Relaxed surfaces of MgBi2O6 (P42/mnm)

Miller indices refer to the conventional cell with roughly a = 4.8 Å, c = 9.7 Å. A slab's termination, or an adsorbate's site, needn't be the most stable one. Unless it was free, the lattice is the bulk crystal's, which may come from another functional.

A (110) slab with CH3 added as an adsorbate (Bi12CH3Mg6O36, net moment 0.7 μB), relaxed in r2SCAN with the first 36 atoms held:
58
Lattice="6.849 0 0 0 9.7615 0 0 0 24.0002" pbc="T T F"
O 0 0 5.881
O 0 3.262 6.024
O 0 6.499 6.024
O 2.107 4.881 7.093
O 4.742 4.881 7.093
Bi 0 1.641 7.168
O 2.161 1.604 7.159
O 4.688 1.604 7.159
Mg 0 4.881 7.23
Bi 0 8.121 7.168
O 2.161 8.158 7.159
O 4.688 8.158 7.159
Mg 3.424 0 7.404
Bi 3.424 3.224 7.396
Bi 3.424 6.537 7.396
O 0 0 8.576
O 0 3.23 8.668
O 0 6.531 8.668
O 3.424 0 9.393
O 3.424 3.279 9.433
O 3.424 6.483 9.433
Mg 0 0 10.75
O 1.353 1.591 10.75
Bi 3.424 1.615 10.75
O 5.496 1.591 10.75
Bi 0 3.256 10.75
O 1.369 4.881 10.75
Mg 3.424 4.881 10.75
O 5.48 4.881 10.75
Bi 0 6.506 10.75
Bi 3.424 8.147 10.75
O 1.353 8.171 10.75
O 5.496 8.171 10.75
O 3.424 0 12.107
O 3.424 3.279 12.067
O 3.424 6.483 12.067
O 0.009 3.23 12.838
O 0.011 0.074 12.873
O 0.003 6.525 12.891
Bi 3.427 3.194 14.107
Bi 3.446 6.516 14.124
Mg 3.431 9.75 14.09
Mg 0.01 4.813 14.242
Bi 0.011 8.2 14.206
O 2.157 1.565 14.348
O 4.703 1.568 14.349
Bi 0.005 1.661 14.347
O 4.744 8.194 14.327
O 2.104 4.815 14.413
O 4.766 4.804 14.38
O 2.129 8.183 14.362
O 0.013 3.252 15.528
O 6.821 6.484 15.5
O 0.008 9.732 15.603
C 0.387 6.593 16.854
H 1.411 6.972 16.931
H 0.348 5.593 17.29
H 6.578 7.261 17.413
